Relaxed structures: amorphous Ta76Mo24

A learned potential made each cell by melting and quenching, and DFT then relaxed it at 0 K.

A cell of the glass, with its volume free (24 Mo and 76 Ta atoms), relaxed in r2SCAN:
100
Lattice="12.1641 0 0 0 12.1641 0 0 0 12.1641" pbc="T T T"
Mo 5.462 3.957 0.013
Ta 7.194 11.828 0.129
Ta 11.407 0.804 0.207
Ta 6.374 6.762 0.162
Mo 4.497 8.661 0.381
Ta 4.391 0.99 0.624
Ta 8.137 4.417 0.65
Ta 1.254 7.605 0.664
Ta 10.488 8.397 0.732
Mo 8.9 1.637 1.075
Ta 10.917 3.515 1.197
Ta 7.686 9.288 1.191
Ta 2.799 10.4 1.153
Ta 1.337 4.765 1.307
Ta 3.823 6.161 1.263
Ta 10.174 10.974 1.615
Ta 1.339 2.175 1.692
Ta 3.922 3.463 2.134
Ta 6.494 1.915 2.208
Ta 0.776 11.804 2.216
Ta 11.187 6.22 2.26
Ta 8.396 6.745 2.288
Ta 5.451 10.872 2.355
Mo 6.234 4.921 2.579
Ta 0.242 9.073 2.742
Ta 10.703 1.366 2.978
Ta 5.632 7.845 2.971
Mo 2.985 8.465 3.069
Ta 3.59 0.758 3.226
Ta 9.215 4.051 3.447
Ta 8.143 11.853 3.35
Mo 1.427 6.336 3.491
Ta 9.645 8.933 3.501
Ta 11.947 3.903 4.015
Mo 2.395 3.347 4.279
Ta 4.075 5.628 4.437
Mo 0.869 1.157 4.457
Mo 7.255 9.509 4.495
Ta 2.075 10.727 4.471
Ta 11.182 11.166 4.495
Ta 5.198 2.981 4.628
Mo 7.502 5.73 4.657
Mo 5.789 0.282 4.77
Ta 10.609 6.603 4.77
Ta 7.788 2.467 5.224
Ta 4.818 10.094 5.392
Ta 0.498 8.613 5.638
Mo 3.173 7.878 5.658
Ta 10.399 1.613 5.766
Ta 5.89 7.481 5.94
Ta 3.229 0.802 6.071
Ta 1.244 5.592 6.151
Ta 9.9 9.559 6.292
Ta 7.837 12.012 6.312
Ta 9.976 4.374 6.445
Mo 0.83 2.85 6.526
Mo 8.539 7.108 6.565
Ta 3.594 3.553 6.716
Ta 6.682 4.655 6.924
Mo 2.491 10.058 7.041
Ta 0.511 12.023 6.974
Ta 5.805 1.805 7.371
Ta 11.152 7.187 7.416
Ta 7.051 9.598 7.427
Ta 4.109 6.084 7.538
Ta 4.987 11.423 7.969
Ta 8.441 2.373 8.083
Ta 9.948 11.751 8.065
Ta 11.341 2.254 8.426
Ta 1.712 7.405 8.404
Ta 4.411 8.751 8.398
Ta 12.052 9.752 8.519
Ta 2.248 1.652 8.794
Mo 9.234 5.613 8.798
Ta 6.65 6.999 8.798
Ta 2.18 4.445 8.887
Ta 11.79 5.002 8.857
Ta 9.184 8.73 8.86
Mo 4.822 3.853 9.103
Ta 7.393 11.878 9.285
Ta 2.473 11.143 9.523
Mo 12.132 0.047 9.871
Ta 4.797 1.166 10.082
Ta 7.084 4.703 10.142
Ta 11.564 7.78 10.279
Ta 9.595 1.092 10.407
Ta 4.172 6.373 10.432
Ta 6.796 9.275 10.511
Mo 9.752 3.717 10.704
Mo 2.517 8.693 10.695
Mo 1.541 5.908 10.925
Ta 0.425 2.973 10.988
Ta 9.665 10.394 10.989
Ta 7.208 2.158 11.145
Ta 8.758 7.068 11.106
Mo 4.802 10.904 11.188
Ta 3.069 3.45 11.465
Mo 2.087 0.512 11.636
Mo 11.154 5.661 11.728
Ta 0.335 10.217 11.839

A cell of the glass, with its volume free (24 Mo and 76 Ta atoms), relaxed in r2SCAN:
100
Lattice="12.1673 0 0 0 12.1673 0 0 0 12.1673" pbc="T T T"
Ta 5.368 1.608 0.091
Ta 8.285 0.906 0.349
Ta 5.075 8.805 0.263
Ta 1.937 0.266 0.423
Mo 0.996 7.392 0.405
Mo 7.413 3.595 0.615
Mo 6.746 10.851 0.62
Ta 6.268 6.263 0.807
Ta 11.711 5.296 0.964
Ta 11.081 0.732 1.142
Ta 9.544 10.338 1.143
Ta 8.981 5.64 1.197
Ta 0.596 2.773 1.568
Ta 0.074 10.18 1.568
Ta 4.869 4.068 1.673
Ta 10.541 7.669 1.907
Ta 2.175 4.914 1.996
Ta 2.806 9.889 2.134
Mo 3.41 2.044 2.237
Ta 9.458 2.875 2.374
Ta 3.969 7.112 2.406
Mo 4.652 11.949 2.362
Mo 6.653 1.643 2.52
Ta 7.712 8.215 2.46
Ta 1.433 0.327 3.047
Ta 1.006 7.476 3.013
Ta 7.863 11.411 3.104
Ta 5.38 9.644 3.324
Ta 7.321 4.658 3.36
Ta 11.741 4.932 3.627
Ta 10.73 11.837 3.802
Mo 10.152 9.31 3.855
Ta 11.438 2.208 4.089
Mo 4.358 4.98 4.202
Mo 2.074 2.954 4.27
Ta 0.88 9.98 4.306
Ta 5.024 2.304 4.525
Ta 5.932 7.099 4.608
Mo 8.796 6.56 4.74
Mo 3.518 11.328 4.714
Ta 3.068 8.291 4.762
Ta 8.036 1.839 4.936
Mo 7.43 9.228 5.012
Ta 1.955 5.592 5.073
Mo 6.046 11.946 5.302
Ta 9.798 4.096 5.466
Ta 11.672 7.136 5.524
Mo 0.857 0.475 5.575
Mo 8.983 11.232 5.723
Ta 6.704 4.548 5.919
Mo 0.574 3.102 6.373
Ta 4.966 9.315 6.471
Ta 11.693 10.332 6.46
Ta 10.389 1.23 6.633
Ta 9.437 8.535 6.56
Ta 3.205 1.156 6.828
Ta 3.661 3.824 6.795
Ta 4.296 6.518 6.937
Ta 2.401 10.606 6.975
Ta 5.936 1.994 7.177
Mo 1.768 7.937 7.168
Ta 6.938 7.286 7.317
Ta 9.471 5.814 7.628
Ta 7.351 10.172 7.634
Mo 8.52 3.187 7.727
Ta 0.648 5.474 7.842
Ta 8.037 0.561 7.918
Ta 0.312 0.591 8.274
Ta 11.388 7.928 8.305
Mo 4.749 11.511 8.256
Ta 6.069 4.642 8.458
Ta 10.169 10.669 8.554
Ta 1.782 2.954 8.818
Ta 11.012 3.454 8.771
Ta 0.841 9.977 9.102
Ta 3.279 5.326 9.328
Ta 8.742 8.045 9.3
Ta 3.535 8.825 9.298
Ta 4.397 2.131 9.469
Mo 2.416 0.002 9.714
Ta 9.873 1.093 9.919
Ta 6.183 9.632 9.997
Mo 6.568 0.126 10.099
Ta 7.379 2.581 10.148
Ta 5.683 6.996 10.07
Mo 1.23 7.244 10.054
Ta 10.761 6.108 10.444
Ta 8.027 5.362 10.507
Mo 8.684 10.7 10.698
Ta 0.264 1.957 10.94
Mo 0.803 4.616 10.903
Ta 5.354 4.346 11.08
Ta 11.778 11.434 11.075
Ta 11.022 8.843 11.157
Ta 4.249 11.285 11.365
Ta 1.986 9.6 11.622
Ta 2.851 3.141 11.688
Ta 10.033 3.322 11.715
Ta 3.466 6.331 11.897
Ta 8.116 8.104 11.908

A cell of the glass, with its volume free (24 Mo and 76 Ta atoms), relaxed in r2SCAN:
100
Lattice="12.1645 0 0 0 12.1645 0 0 0 12.1645" pbc="T T T"
Ta 10.849 9.78 0.09
Ta 4.062 11.931 0.168
Ta 4.254 2.49 0.321
Ta 4.664 5.18 0.395
Ta 5.435 7.736 0.351
Mo 6.174 10.349 0.562
Mo 6.781 3.48 0.653
Mo 1.443 1.813 0.823
Mo 9.424 4.724 0.775
Ta 3.174 9.347 0.966
Ta 9.004 2.038 1.118
Mo 2.318 6.756 1.151
Ta 8.696 11.524 1.23
Mo 8.064 8.901 1.344
Ta 11.398 0.347 1.698
Mo 10.155 7.184 1.815
Ta 0.457 8.494 1.843
Ta 7.301 5.993 1.859
Ta 6.406 0.915 2.011
Ta 0.006 5.093 2.007
Mo 1.612 11.292 2.324
Ta 2.665 4.094 2.531
Ta 3.602 1.326 2.676
Mo 4.675 11.065 2.768
Mo 4.373 6.442 2.888
Ta 10.427 9.955 2.92
Ta 10.734 2.618 3.002
Mo 5.189 3.642 3.078
Mo 5.81 8.474 3.203
Ta 7.713 3.182 3.498
Ta 1.811 6.717 3.747
Ta 3.022 9.138 3.703
Ta 7.412 10.549 3.656
Ta 1.082 1.923 3.78
Mo 9.034 0.489 3.924
Ta 9.71 4.999 3.863
Ta 8.535 7.765 3.992
Ta 11.252 7.134 4.244
Mo 0.558 4.515 4.567
Ta 6.259 5.887 4.563
Ta 5.82 0.916 4.713
Ta 11.757 11.966 4.652
Ta 0.436 9.399 4.808
Ta 2.76 11.923 4.788
Mo 3.287 2.357 5.263
Ta 5.124 10.27 5.346
Ta 3.486 4.935 5.434
Ta 9.646 9.982 5.532
Ta 11.207 2.329 5.75
Ta 4.2 7.572 5.861
Ta 5.969 3.371 5.993
Mo 7.162 8.348 6.064
Ta 8.516 2.228 6.163
Ta 8.344 5.435 6.205
Ta 1.255 7.022 6.33
Ta 2.598 10.021 6.601
Ta 7.318 11.6 6.594
Mo 10.284 0.043 6.938
Ta 10.907 4.91 6.93
Ta 10.289 7.601 6.881
Ta 1.157 3.674 6.988
Ta 4.327 0.113 7.227
Ta 1.086 0.627 7.186
Ta 5.688 5.692 7.465
Ta 12.097 9.668 7.667
Ta 3.619 2.799 7.902
Ta 5.577 9.289 7.941
Mo 6.23 1.755 8.186
Ta 8.793 9.988 8.22
Mo 3.079 5.435 8.284
Ta 7.92 3.864 8.396
Ta 2.797 8.165 8.447
Ta 7.98 7.137 8.56
Ta 10.882 2.412 8.68
Ta 8.599 0.705 8.927
Ta 0.296 6.878 8.857
Mo 2.298 11.135 9.155
Ta 11.417 11.471 9.514
Ta 0.725 4.399 9.562
Ta 6.102 11.406 9.591
Ta 5.204 7.008 9.742
Ta 10.469 8.517 9.747
Ta 10.047 5.338 9.755
Ta 1.256 1.751 9.915
Mo 3.861 1.05 10.008
Ta 5.167 3.775 10.077
Mo 7.024 8.827 10.447
Ta 3.992 9.596 10.573
Ta 8.669 3.011 10.699
Ta 0.997 9 10.681
Ta 2.682 6.605 10.76
Ta 7.163 5.465 10.857
Mo 8.678 10.717 10.861
Mo 10.288 0.712 11.287
Ta 6.796 1.034 11.411
Ta 8.959 7.283 11.641
Ta 11.91 6.515 11.693
Ta 1.273 11.481 11.748
Ta 11.392 3.287 11.755
Ta 1.956 4.173 11.914

A cell of the glass, with its volume free (24 Mo and 76 Ta atoms), relaxed in r2SCAN:
100
Lattice="12.1743 0 0 0 12.1743 0 0 0 12.1743" pbc="T T T"
Ta 6.697 0.883 0.007
Mo 11.264 10.617 0.242
Ta 1.709 4.533 0.408
Mo 6.322 8.462 0.444
Ta 9.32 2.893 0.815
Ta 11.042 5.985 0.828
Mo 4.864 10.714 1.059
Ta 7.823 5.959 1.166
Ta 4.372 6.167 1.171
Ta 2.025 2.038 1.427
Mo 6.326 3.728 1.503
Ta 0.242 8.747 1.532
Ta 11.671 1.034 1.615
Ta 3.231 8.729 1.704
Ta 9.34 8.662 1.707
Ta 1.868 11.274 1.723
Mo 9.386 11.941 1.83
Ta 4.728 1.244 2.096
Ta 1.529 6.46 2.396
Ta 11.908 4.044 2.515
Ta 6.983 11.019 2.579
Ta 7.696 1.619 2.656
Ta 3.317 4.121 2.894
Ta 8.715 4.2 3.187
Ta 6.199 8.437 3.169
Ta 11.277 10.551 3.284
Ta 6.185 5.776 3.658
Mo 8.717 6.723 3.786
Ta 11.275 7.314 3.838
Ta 4.021 10.692 3.784
Ta 10.504 1.764 3.893
Mo 5.8 3.289 4.084
Ta 3.756 7.029 4.104
Ta 1.502 8.962 4.116
Ta 1.208 12.129 4.175
Ta 8.993 9.286 4.477
Ta 5.939 0.687 4.632
Ta 3.363 1.548 4.591
Ta 0.902 2.752 4.648
Mo 1.212 5.598 4.769
Ta 8.706 12.032 4.813
Ta 10.729 4.535 5.212
Mo 8.06 2.466 5.355
Ta 6.48 10.377 5.402
Mo 3.166 4.245 5.697
Ta 11.096 11.436 5.929
Ta 8.003 4.982 5.984
Mo 4.362 8.987 6.006
Ta 6.897 7.779 6.168
Mo 9.584 7.11 6.34
Ta 5.284 5.578 6.415
Ta 11.591 8.879 6.432
Mo 2.442 7.59 6.568
Ta 1.827 10.417 6.575
Ta 5.357 2.625 6.677
Mo 0.863 0.761 6.787
Ta 10.21 2.159 6.798
Ta 4.22 12.049 6.756
Ta 0.055 6.379 7.009
Ta 7.343 0.617 7.235
Ta 0.478 3.705 7.417
Ta 8.722 9.867 7.359
Mo 2.775 2.22 7.48
Mo 2.529 5.295 8.016
Mo 5.863 10.456 8.017
Mo 10.199 4.709 8.088
Mo 10.063 12.058 8.233
Ta 7.574 3.423 8.26
Ta 4.659 7.205 8.499
Ta 7.562 6.219 8.638
Ta 3.396 9.689 8.73
Ta 10.31 7.441 8.85
Ta 4.834 4.243 9.025
Ta 1.406 7.925 9.108
Ta 2.406 0.057 9.195
Ta 11.911 1.659 9.19
Ta 0.002 10.632 9.221
Ta 5.179 1.411 9.44
Ta 6.903 8.785 9.652
Ta 7.658 11.886 9.716
Mo 9.115 2.266 9.884
Ta 0.204 5.376 9.986
Mo 9.618 9.967 9.965
Ta 2.222 2.892 10.21
Mo 3.234 5.673 10.536
Ta 9.38 4.98 10.695
Ta 5.161 10.81 10.659
Ta 6.989 3.484 11.022
Ta 6.028 6.083 11.004
Mo 4.147 8.227 11.06
Ta 11.494 8.186 11.109
Ta 10.082 0.397 11.263
Ta 8.669 7.615 11.355
Ta 2.006 10.039 11.355
Mo 0.785 0.429 11.452
Ta 11.646 3.11 11.635
Ta 3.525 0.579 11.743
Ta 1.707 7.173 11.945
Ta 4.348 3.353 12.008
Ta 7.96 10.464 12.069

A cell of the glass, with its volume free (24 Mo and 76 Ta atoms), relaxed in r2SCAN:
100
Lattice="12.1746 0 0 0 12.1746 0 0 0 12.1746" pbc="T T T"
Ta 7.348 0.022 0.032
Ta 10.986 6.516 0.153
Ta 4.346 4.266 0.298
Ta 3.025 10.465 0.418
Ta 1.533 5.154 0.611
Ta 1.038 8.361 0.64
Mo 1.472 0.634 0.671
Mo 5.777 6.877 0.835
Mo 12.07 2.707 0.854
Ta 10.593 0.387 1.042
Mo 10.084 4.254 1.043
Ta 7.972 5.763 1.251
Ta 10.397 9.501 1.276
Mo 8.369 2.516 1.608
Ta 7.617 9.12 1.746
Ta 5.461 11.243 2.038
Ta 5.666 1.796 2.064
Ta 2.763 2.915 2.083
Mo 0.638 10.798 2.156
Ta 4.836 8.672 2.355
Ta 3.57 5.994 2.68
Mo 0.7 6.682 2.705
Ta 8.05 11.963 2.694
Ta 6.072 4.416 2.828
Ta 9.922 7.028 2.786
Ta 3.056 0.16 2.901
Mo 11.8 4.322 2.965
Ta 0.491 1.448 3.341
Ta 2.318 8.964 3.281
Ta 9.981 1.991 3.589
Ta 10.678 11.349 3.602
Ta 6.916 6.998 3.813
Ta 9.151 4.69 4.135
Mo 8.967 9.341 4.092
Mo 7.334 2.446 4.251
Ta 11.796 8.63 4.27
Mo 4.323 2.941 4.445
Ta 1.849 4.3 4.386
Ta 6.434 9.948 4.535
Ta 5.564 0.572 4.637
Ta 1.022 11.185 4.905
Mo 11.606 5.919 5.122
Mo 4.205 8.071 5.067
Ta 3.829 10.754 5.091
Ta 4.602 5.476 5.32
Mo 1.883 6.759 5.327
Ta 8.478 12.022 5.383
Ta 2.262 1.462 5.542
Ta 11.805 3.223 5.818
Mo 11.026 0.77 5.858
Ta 9.346 7.319 5.862
Ta 7.304 5.096 6.115
Ta 10.765 10.164 6.339
Mo 1.804 9.104 6.412
Ta 8.802 2.469 6.468
Mo 6.103 7.522 6.717
Ta 7.92 9.526 6.826
Ta 5.863 2.752 6.863
Ta 3.139 4.031 7.048
Ta 9.896 5.005 7.182
Ta 6.377 11.761 7.189
Mo 4.062 1.053 7.442
Ta 11.982 7.806 7.521
Mo 4.696 9.585 7.494
Mo 0.364 0.646 7.682
Ta 3.097 7.095 7.728
Ta 2.508 11.214 7.656
Ta 0.632 5.161 7.865
Ta 5.316 5.299 8.199
Ta 9.41 11.972 8.246
Ta 10.673 2.721 8.523
Ta 7.789 6.827 8.642
Ta 1.598 2.615 8.719
Mo 9.606 9.024 8.703
Ta 7.634 3.724 8.9
Ta 12.065 10.585 8.955
Ta 10.472 6.425 9.467
Ta 7.226 10.094 9.479
Ta 7.004 0.997 9.56
Ta 4.634 2.775 9.68
Ta 5.171 7.907 9.654
Ta 4.772 11.279 9.777
Ta 2.427 9.262 9.932
Ta 2.928 5.032 9.961
Ta 2.311 0.124 10.16
Ta 0.986 6.812 10.287
Ta 11.885 1.056 10.5
Ta 11.986 4.144 10.618
Mo 11.347 8.685 10.69
Ta 6.173 5.528 10.8
Mo 8.97 4.818 10.921
Ta 9.655 10.98 10.962
Ta 9.379 2.003 11.058
Ta 8.343 7.948 11.326
Ta 2.233 2.695 11.408
Mo 0.294 10.769 11.666
Ta 6.8 2.933 11.754
Ta 5.68 9.606 11.857
Ta 4.492 0.893 12.028
Ta 3.507 7.319 12.047

A cell of the glass, with its volume free (24 Mo and 76 Ta atoms), relaxed in r2SCAN:
100
Lattice="12.1608 0 0 0 12.1608 0 0 0 12.1608" pbc="T T T"
Ta 3.279 0.184 0.128
Ta 6.314 3.256 0.424
Ta 2.64 9.154 0.45
Ta 5.911 8.047 0.676
Ta 0.22 7.015 0.8
Ta 5.793 0.613 0.913
Ta 7.428 10.471 0.975
Ta 8.568 1.076 1.113
Mo 10.341 5.499 1.085
Mo 9.324 8.201 1.123
Ta 11.087 2.863 1.215
Ta 3.075 6.495 1.2
Ta 1.528 1.897 1.739
Ta 11.794 9.574 1.74
Ta 3.787 3.527 1.806
Mo 8.454 3.936 1.952
Ta 4.854 10.566 2.198
Ta 11.344 0.247 2.251
Ta 1.94 11.081 2.343
Ta 5.879 5.417 2.409
Ta 0.917 4.854 2.582
Mo 9.437 10.675 2.902
Mo 6.425 2.4 3.066
Ta 8.496 6.541 3.124
Ta 4.331 8.128 3.116
Ta 3.863 0.944 3.235
Ta 1.572 7.939 3.225
Mo 11.152 7.287 3.409
Ta 7.152 8.886 3.439
Ta 7.13 11.87 3.549
Mo 9.19 2.033 3.57
Ta 10.517 4.579 3.775
Ta 3.344 5.557 3.879
Mo 11.842 2.429 4.13
Ta 12.144 10.293 4.364
Mo 1.193 0.451 4.451
Mo 2.185 3.052 4.465
Ta 7.715 4.396 4.686
Mo 9.632 8.79 4.828
Ta 3.072 10.548 4.779
Mo 4.94 3.354 4.897
Mo 5.539 6.376 4.995
Ta 10.042 0.15 5.059
Ta 0.873 5.922 5.262
Mo 5.302 0.085 5.366
Ta 5.548 9.47 5.55
Mo 3.021 7.874 5.586
Ta 7.335 1.672 5.912
Ta 9.925 6.094 5.923
Ta 12.049 8.248 6.169
Ta 8.091 10.456 6.181
Ta 3.121 1.035 6.294
Ta 9.697 2.981 6.299
Ta 7.48 7.364 6.288
Ta 0.188 3.822 6.616
Ta 3.343 4.785 6.591
Ta 12.15 1.069 6.772
Mo 10.842 10.521 6.955
Ta 1.487 10.609 7.15
Ta 6.531 4.674 7.19
Mo 4.944 7.306 7.436
Ta 4.069 10.113 7.769
Ta 9.423 0.387 7.93
Ta 4.971 2.443 7.925
Ta 9.449 8.089 7.883
Ta 2.206 7.563 8.029
Ta 6.264 12.054 7.999
Ta 11.699 6.184 8.194
Ta 2.095 2.55 8.309
Ta 6.715 9.425 8.561
Ta 7.982 2.381 8.653
Mo 11.177 2.736 8.775
Ta 9.078 5.123 8.791
Mo 11.968 8.882 8.836
Ta 4.059 5.265 9.133
Ta 3.104 0.323 9.324
Mo 1.423 4.685 9.321
Ta 12.099 11.81 9.29
Ta 6.859 6.806 9.431
Mo 9.483 10.223 9.519
Ta 6.429 4.086 9.945
Ta 2.257 9.944 9.936
Ta 4.334 8.037 10.247
Mo 5.677 1.293 10.395
Ta 1.491 7.074 10.579
Ta 10.119 7.213 10.59
Ta 7.782 12.073 10.617
Ta 10.398 1.211 10.829
Ta 11.332 4.572 10.791
Ta 0.948 2.075 10.925
Ta 3.744 2.88 10.935
Ta 5.168 10.633 10.926
Mo 7.725 8.899 11.014
Ta 8.862 3.368 11.279
Mo 11.879 9.233 11.28
Ta 4.92 5.527 11.747
Ta 0.707 11.64 12.03
Ta 1.688 4.461 12.127
Ta 7.796 5.881 12.1
Ta 10.003 10.897 12.135
